Relaxed structures: C2/m Ga2O3(100) on Cmcm BaPdS2(110)

2 cells of Ga2O3(100) on 1 of BaPdS2(110), with [001] along [001]; the film is strained by +3.9% and −3.5% in the plane and +0.0% along its normal. The learned potential PET-MAD placed the film on the substrate, for up to three pairs of terminations. DFT then relaxed up to 6 Å on each side of the interface, with the rest of the substrate held and the rest of the film rigid, and the same atoms of each slab alone.

The interface (8 Ba, 32 Ga, 48 O, 8 Pd and 16 S atoms), relaxed in r2SCAN+rVV10:
112
Lattice="5.6048 0 0 0 6.3187 0 0 0 60.48" pbc="T T F"
S 4.204 4.353 7.613
Ba 4.206 1.13 7.823
S 1.404 6.271 8.644
Pd 0.011 4.503 9.489
Pd 2.798 4.508 9.493
S 4.206 2.796 10.361
S 1.402 4.587 11.441
Ba 1.404 1.384 11.545
Ba 4.204 4.122 13.249
S 4.204 0.945 13.34
S 1.401 2.681 14.442
Pd 0 0.95 15.249
Pd 2.802 0.95 15.249
S 4.204 5.538 16.055
S 1.401 0.955 17.158
Ba 1.401 4.097 17.248
Ba 4.204 0.487 18.97
S 4.204 3.629 19.06
S 1.401 5.365 20.163
Pd 0 3.634 20.969
Pd 2.802 3.634 20.969
S 4.204 1.904 21.776
S 1.401 3.639 22.878
Ba 1.401 0.463 22.969
Ba 4.207 3.139 24.737
S 4.207 6.24 24.798
S 1.407 1.725 25.853
Pd 2.824 0.047 26.774
Pd 5.593 0.047 26.773
S 4.211 4.691 27.808
Ba 1.411 3.355 28.453
S 1.405 0.172 28.565
O 2.963 2.968 30.884
O 5.481 2.968 30.9
O 3.011 6.154 31.025
O 5.43 6.154 31.047
Ga 4.218 4.588 31.065
Ga 4.219 1.388 31.18
Ga 1.423 6.14 31.927
Ga 1.424 2.969 31.958
O 1.443 1.402 32.936
O 1.443 4.549 32.922
O 4.204 4.531 33.005
O 4.205 1.421 33.064
Ga 4.23 2.993 34.024
Ga 4.224 6.119 33.967
Ga 1.315 1.392 34.877
O 0.186 2.98 34.938
Ga 1.325 4.558 34.873
O 0.176 6.129 34.906
O 2.699 2.983 35.038
O 2.707 6.131 35.021
O 1.572 1.383 36.836
O 1.572 4.543 36.836
O 4.109 1.42 36.958
Ga 2.966 3 36.987
O 4.109 4.579 36.958
Ga 2.966 6.16 36.987
Ga 0.06 1.399 37.9
Ga 0.06 4.558 37.9
O 0.088 2.978 38.882
O 2.803 2.987 38.918
O 0.088 6.137 38.882
O 2.803 6.146 38.918
Ga 2.827 1.406 39.9
Ga 2.827 4.566 39.9
O 4.384 1.385 40.841
Ga 5.528 2.965 40.813
O 4.384 4.545 40.841
Ga 5.528 6.124 40.813
O 1.316 1.42 40.963
O 1.316 4.58 40.963
O 0.165 2.963 42.775
O 0.165 6.122 42.775
Ga 1.559 1.421 42.926
O 2.702 2.999 42.897
Ga 1.559 4.58 42.926
O 2.702 6.159 42.897
Ga 4.258 2.978 43.839
Ga 4.258 6.138 43.839
O 4.286 1.398 44.821
O 4.286 4.558 44.821
O 1.396 1.407 44.857
O 1.396 4.566 44.857
Ga 1.421 2.986 45.839
Ga 1.421 6.145 45.839
Ga 4.121 1.385 46.752
O 2.977 2.965 46.78
Ga 4.121 4.544 46.752
O 2.977 6.124 46.78
O 5.514 3 46.902
O 5.514 6.159 46.902
O 4.382 1.408 48.702
O 4.382 4.567 48.702
O 1.282 1.412 48.8
O 1.282 4.571 48.8
Ga 0.148 2.99 48.886
Ga 0.148 6.15 48.886
Ga 2.847 1.411 49.702
Ga 2.847 4.571 49.702
O 2.875 2.991 50.655
O 2.875 6.15 50.655
O 0.032 2.99 50.839
O 0.032 6.15 50.839
Ga 0.046 1.411 51.85
Ga 0.046 4.57 51.85
Ga 2.856 2.989 52.542
Ga 2.856 6.148 52.542
O 1.636 1.409 52.775
O 4.069 1.411 52.793
O 1.636 4.568 52.775
O 4.069 4.57 52.793

The strained slab of C2/m Ga2O3(100) alone (32 Ga and 48 O atoms), relaxed in r2SCAN+rVV10:
80
Lattice="5.6048 0 0 0 6.3187 0 0 0 35.84" pbc="T T F"
O 3.011 2.964 7.004
O 5.446 2.964 7.024
O 3.01 6.123 7.003
O 5.447 6.123 7.024
Ga 4.226 1.384 7.245
Ga 4.226 4.544 7.245
Ga 1.431 2.964 7.951
Ga 1.431 6.124 7.951
O 1.447 1.385 8.959
O 1.447 4.544 8.959
O 4.208 1.383 9.13
O 4.208 4.542 9.13
Ga 4.237 2.962 10.081
Ga 4.237 6.122 10.081
Ga 1.331 1.384 10.912
Ga 1.331 4.544 10.912
O 0.196 2.963 10.983
O 0.196 6.123 10.983
O 2.702 2.966 11.086
O 2.703 6.126 11.086
O 1.57 1.371 12.889
O 1.57 4.531 12.889
O 4.107 1.408 13.011
Ga 2.963 2.989 13.04
O 4.107 4.567 13.011
Ga 2.963 6.148 13.04
Ga 0.058 1.387 13.953
Ga 0.058 4.546 13.953
O 0.085 2.966 14.935
O 0.085 6.125 14.935
O 2.801 2.975 14.971
O 2.801 6.134 14.971
Ga 2.825 1.395 15.953
Ga 2.825 4.554 15.953
O 4.382 1.373 16.894
Ga 5.525 2.953 16.866
O 4.382 4.533 16.894
Ga 5.525 6.112 16.866
O 1.313 1.408 17.015
O 1.313 4.568 17.015
O 0.163 2.951 18.828
O 0.163 6.11 18.828
O 2.7 2.987 18.95
O 2.7 6.147 18.95
Ga 1.556 1.409 18.979
Ga 1.556 4.568 18.979
Ga 4.256 2.966 19.892
Ga 4.256 6.126 19.892
O 1.394 1.395 20.91
O 4.283 1.386 20.874
O 4.283 4.546 20.874
O 1.394 4.554 20.91
Ga 1.418 2.974 21.892
Ga 1.418 6.134 21.892
Ga 4.119 1.373 22.805
O 2.975 2.953 22.833
Ga 4.119 4.532 22.805
O 2.975 6.112 22.833
O 5.511 2.988 22.955
O 5.511 6.147 22.955
O 4.379 1.396 24.755
O 4.379 4.555 24.755
O 1.28 1.4 24.853
Ga 0.145 2.979 24.939
O 1.28 4.559 24.853
Ga 0.145 6.138 24.939
Ga 2.845 1.399 25.754
Ga 2.845 4.559 25.754
O 2.873 2.979 26.708
O 2.873 6.139 26.708
O 0.029 2.979 26.892
O 0.029 6.138 26.892
Ga 0.043 1.399 27.903
Ga 0.043 4.558 27.903
Ga 2.853 2.977 28.595
Ga 2.853 6.136 28.595
O 1.633 1.397 28.828
O 4.067 1.399 28.846
O 1.633 4.556 28.828
O 4.067 4.559 28.846
